Relaxed crystal structures

MoB4 (Immm), relaxed in r2SCAN:
{"group": "Immm", "cell": {"a": 2.964, "b": 4.974, "c": 5.761}, "sites": [["Mo", "2a", 0, 0, 0], ["B", "8l", 0, 0.1893, 0.3461]]}

MnB4 (Immm), relaxed in r2SCAN:
{"group": "Immm", "cell": {"a": 2.946, "b": 4.62, "c": 5.348}, "sites": [["Mn", "2a", 0, 0, 0], ["B", "8l", 0, 0.2029, 0.3409]]}

MnB4 (P21/c), relaxed in LDA:
{"group": "P2_1/c", "cell": {"a": 5.791, "b": 5.291, "c": 5.38, "beta": 122.98}, "sites": [["Mn", "4e", 0.2293, 0.0005, 0.0068], ["B", "4e", 0.3371, 0.6296, 0.1798], ["B", "4e", 0.1711, 0.3705, 0.8476], ["B", "4e", 0.3714, 0.3187, 0.2477], ["B", "4e", 0.1352, 0.6866, 0.7736]]}

CrB4 (Immm), relaxed in r2SCAN:
{"group": "Immm", "cell": {"a": 2.849, "b": 4.731, "c": 5.46}, "sites": [["Cr", "2a", 0, 0, 0], ["B", "8l", 0, 0.1961, 0.3422]]}

MnB4 (P63/mmc), relaxed in r2SCAN:
{"group": "P6_3/mmc", "cell": {"a": 2.855, "c": 10.155}, "sites": [["Mn", "2c", "1/3", "2/3", 0.25], ["B", "4f", "2/3", "1/3", 0.122], ["B", "4f", "1/3", "2/3", 0.045]]}

MnB4 (P42/nmc), relaxed in r2SCAN:
{"group": "P4_2/nmc", "origin": 1, "cell": {"a": 3.671, "c": 5.262}, "sites": [["Mn", "2a", 0, 0, 0], ["B", "8g", 0, 0.2539, 0.6156]]}

FeB4 (P42/nmc), relaxed in r2SCAN:
{"group": "P4_2/nmc", "origin": 1, "cell": {"a": 3.617, "c": 5.119}, "sites": [["Fe", "2a", 0, 0, 0], ["B", "8g", 0, 0.2492, 0.6274]]}
